Relaxed surfaces of CaAl2Ge2 (P-3m1)

Miller indices refer to the conventional cell with roughly a = 4.2 Å, c = 7.2 Å. A slab's termination, or an adsorbate's site, needn't be the most stable one. Unless it was free, the lattice is the bulk crystal's, which may come from another functional.

A (10-11) slab (6 Al, 3 Ca and 6 Ge atoms), relaxed in RPBE:
15
Lattice="4.2382 0 0 2.1191 8.1392 0 0 0 23.4983" pbc="T T F"
Al 2.119 1.911 7.883
Ge 4.238 0.577 8.106
Ca 4.238 6.517 8.531
Ge 2.119 4.276 8.567
Al 4.238 3.056 9.501
Al 4.238 0.255 10.728
Ge 4.238 7.103 11.469
Ca 2.119 4.829 11.749
Ge 4.238 2.554 12.029
Al 2.119 1.264 12.77
Al 4.238 6.602 13.997
Ge 2.119 5.381 14.932
Ca 4.238 3.141 14.967
Ge 2.119 0.941 15.392
Al 2.119 7.747 15.615

A (10-11) slab with O added as an adsorbate (12 Al, 6 Ca, 12 Ge and 1 O atoms), relaxed in RPBE with the first 16 atoms held:
31
Lattice="2.1191 8.1392 0 -8.4765 0 0 0 0 23.4983" pbc="T T F"
Al -6.357 1.911 6.633
Al -2.119 1.911 6.633
Ge -4.238 0.577 6.856
Ge 0 0.577 6.856
Ge -6.357 4.276 7.317
Ge -2.119 4.276 7.317
Ca -4.238 6.517 7.281
Ca 0 6.517 7.281
Al -4.238 3.056 8.251
Al 0 3.056 8.251
Al -4.238 0.255 9.478
Al 0 0.255 9.478
Ge -4.238 7.103 10.219
Ge 0 7.103 10.219
Ca -6.357 4.829 10.499
Ca -2.119 4.829 10.499
Ge -4.213 2.53 10.75
Ge 0.031 2.568 10.787
Al -6.311 1.258 11.466
Al -2.07 1.282 11.523
Al -4.255 6.554 12.7
O -3.044 5.196 12.777
Al 0.184 6.733 12.761
Ca -4.016 3.279 13.625
Ca 0.283 3.022 13.767
Ge -6.308 5.41 13.763
Ge -6.123 0.8 14.012
Ge -1.559 5.361 14.131
Ge -1.928 1.048 14.178
Al -6.199 7.772 14.419
Al -1.838 7.781 14.534

A (10-11) slab with O added as an adsorbate (12 Al, 6 Ca, 12 Ge and 1 O atoms), relaxed in RPBE with the first 16 atoms held:
31
Lattice="2.1191 8.1392 0 -8.4765 0 0 0 0 23.4983" pbc="T T F"
Al -6.357 1.911 6.633
Al -2.119 1.911 6.633
Ge -4.238 0.577 6.856
Ge 0 0.577 6.856
Ge -6.357 4.276 7.317
Ge -2.119 4.276 7.317
Ca -4.238 6.517 7.281
Ca 0 6.517 7.281
Al -4.238 3.056 8.251
Al 0 3.056 8.251
Al -4.238 0.255 9.478
Al 0 0.255 9.478
Ge -4.238 7.103 10.219
Ge 0 7.103 10.219
Ca -6.357 4.829 10.499
Ca -2.119 4.829 10.499
Ge -4.223 2.551 10.829
Ge 0.001 2.571 10.772
Al -6.368 1.282 11.514
Al -2.09 1.25 11.493
Al 0.039 6.636 12.75
Al -4.268 6.738 12.769
Ge -6.312 5.286 13.592
Ca -0.095 3.338 13.704
Ge -2.189 5.565 13.777
Ca -4.211 3.036 13.903
Ge -1.856 0.92 14.067
Ge -6.677 1.068 14.155
Al -6.337 7.515 14.558
Al -1.838 7.859 14.568
O -4.957 1.113 15.01

A (10-11) slab (12 Al, 6 Ca and 12 Ge atoms), relaxed in RPBE with the first 16 atoms held:
30
Lattice="2.1191 8.1392 0 -8.4765 0 0 0 0 23.4983" pbc="T T F"
Al -6.357 1.911 6.633
Al -2.119 1.911 6.633
Ge -4.238 0.577 6.856
Ge 0 0.577 6.856
Ge -6.357 4.276 7.317
Ge -2.119 4.276 7.317
Ca -4.238 6.517 7.281
Ca 0 6.517 7.281
Al -4.238 3.056 8.251
Al 0 3.056 8.251
Al -4.238 0.255 9.478
Al 0 0.255 9.478
Ge -4.238 7.103 10.219
Ge 0 7.103 10.219
Ca -6.357 4.829 10.499
Ca -2.119 4.829 10.499
Ge -4.236 2.552 10.779
Ge 0.002 2.552 10.777
Al -6.356 1.261 11.516
Al -2.117 1.259 11.517
Al -4.23 6.599 12.744
Al 0.007 6.598 12.743
Ca -4.23 3.141 13.717
Ca 0.011 3.138 13.715
Ge -6.35 5.38 13.673
Ge -2.11 5.373 13.663
Ge -6.348 0.933 14.134
Ge -2.11 0.935 14.137
Al -6.349 7.742 14.357
Al -2.11 7.737 14.35
